Relaxed structures from a DFT study of the reaction Si-O + H2S → Si-SH + H-O of one molecule with one Si-O bond in organosilicate glass (SiCOH) with two methyl groups to three Si (modelled as Si27C18O45H54)

They can include metastable forms, forms that only their symmetry keeps from distorting, and reference structures, such as a clean host or a free molecule. Many lattices were held, and may come from another functional. Learned potentials proposed many of the starting structures, and made any amorphous part.

A cell of the film after the gas was taken out (18 C, 54 H, 45 O and 27 Si atoms), relaxed in r2SCAN+rVV10:
144
Lattice="12.0142 -0.9735 0.2358 -0.9962 12.2226 0.3549 0.2379 0.334 12.0871" pbc="T T T"
H 6.104 2.729 0.322
H 1.098 8.815 0.326
O 0.524 6.063 0.372
H 3.545 1.582 0.595
Si 2.014 5.479 0.609
H 7.781 2.456 0.826
O 4.105 8.724 0.985
H 9.948 9.672 1.421
Si 11.2 5.392 1.478
H 9.202 11.261 1.639
O 7.941 5.977 1.849
H -0.462 8.699 2.005
O 2.29 5.344 2.191
C 9.728 10.455 2.154
O 10.755 4.036 2.263
H 11.384 0.986 2.439
O 5.756 7.297 2.459
C -0.573 7.714 2.47
Si 4.618 8.445 2.479
H 10.675 10.862 2.52
H 9.662 1.31 2.627
Si 7.262 6.962 2.922
H 1.546 9.743 2.974
C 10.632 1.373 3.132
H 0.307 7.528 3.096
O 8.103 8.325 3.072
O 5.2 9.825 3.09
H 3.346 2.71 3.389
H 7.35 3.621 3.429
H 10.578 6.78 3.379
O 3.408 7.935 3.418
Si 8.727 9.754 3.529
H 0.695 11.209 3.489
Si 11.008 3.115 3.585
Si 2.059 4.796 3.704
H 7.624 1.902 3.773
O 0.541 4.246 3.83
C 1.481 10.501 3.76
H 2.433 11.043 3.771
H 5.737 0.271 3.927
H 10.599 0.719 4.01
H 4.333 4.057 3.978
O 7.494 10.731 3.983
H 1.063 1.974 4.141
C 3.362 3.557 4.08
C 7.375 2.868 4.223
O 7.239 6.157 4.316
Si 5.963 10.374 4.423
H 0.597 0.318 4.562
H 6.37 2.788 4.649
O 2.214 6.044 4.745
O 10.06 3.619 4.804
O 9.661 9.507 4.837
H 2.247 0.873 4.878
C 1.198 1.18 4.873
Si 3.064 7.399 4.909
H 3.281 3.181 5.103
C 5.057 11.826 5.089
H 6.658 0.181 5.438
O -0.324 9.019 5.431
Si 1.145 9.715 5.394
Si 8.619 3.322 5.507
O 6.035 9.172 5.529
H 4.159 11.485 5.619
O 9.303 7.022 5.724
O 2.22 8.528 5.686
Si 7.917 6.2 5.787
O 4.414 7.123 5.766
Si 10.134 8.395 5.909
O 8.179 4.696 6.283
Si 0.62 1.663 6.548
Si 5.606 7.953 6.496
O 8.729 2.148 6.612
O 1.257 10.801 6.587
H 7.756 11.226 6.566
O 11.03 0.906 6.736
H 4.913 4.827 6.785
O 6.862 6.957 6.754
O 1.329 3.031 7.092
H 5.715 3.313 7.222
H 1.202 6.161 7.323
Si 9.548 0.981 7.399
O 9.931 8.999 7.388
H 3.986 3.521 7.534
C 4.952 4.033 7.536
O 0.968 0.458 7.591
C 7.704 11.583 7.599
H 2.852 5.719 7.762
H 6.653 11.624 7.905
O 5.159 8.481 7.956
H 3.995 0.197 8.085
C 1.812 5.685 8.097
Si 0.861 11.326 8.082
H 8.216 10.838 8.215
H 11.099 6.307 8.293
Si 1.206 3.979 8.419
O -0.053 10.206 8.833
Si 10.468 8.6 8.886
O 9.659 1.372 8.975
H 1.726 6.287 9.01
H 9.495 6.353 9.026
C 2.422 11.664 8.986
O 11.663 3.094 9.097
C 10.506 6.774 9.088
H 3.041 10.766 9.082
Si 5.409 4.648 9.219
O 5.317 6.265 9.365
Si 5.526 7.856 9.42
O 6.914 4.127 9.53
O 2.043 3.24 9.612
O 7.052 8.23 9.789
Si 10.426 2.453 9.924
O 9.455 9.331 9.926
H 10.935 6.465 10.046
H 2.217 12.059 9.983
O 9.404 3.663 10.267
O 4.447 4.031 10.379
O 4.532 8.549 10.489
H 7.042 11.218 10.589
H 1.456 9.061 10.651
Si 7.92 4.026 10.794
Si 8.096 9.018 10.76
Si 3.046 3.391 10.877
H 4.039 1.151 11.112
H 11.624 0.758 11.24
O 7.963 5.519 11.436
C 7.376 10.576 11.411
C 11.002 1.631 11.468
H 2.185 10.418 11.525
H 7.301 1.79 11.634
C 1.995 9.342 11.56
C 3.343 1.764 11.69
H 2.411 1.203 11.819
Si 3.566 8.421 11.784
C 7.343 2.803 12.05
O 2.373 4.378 11.983
O 8.505 8.03 11.994
H 8.122 11.136 11.983
H 10.149 1.297 12.067
H 11.589 2.327 12.076
O 3.322 6.836 12.056
H 6.519 10.374 12.061
Si 8.746 6.497 12.429
O 10.318 6.133 12.463
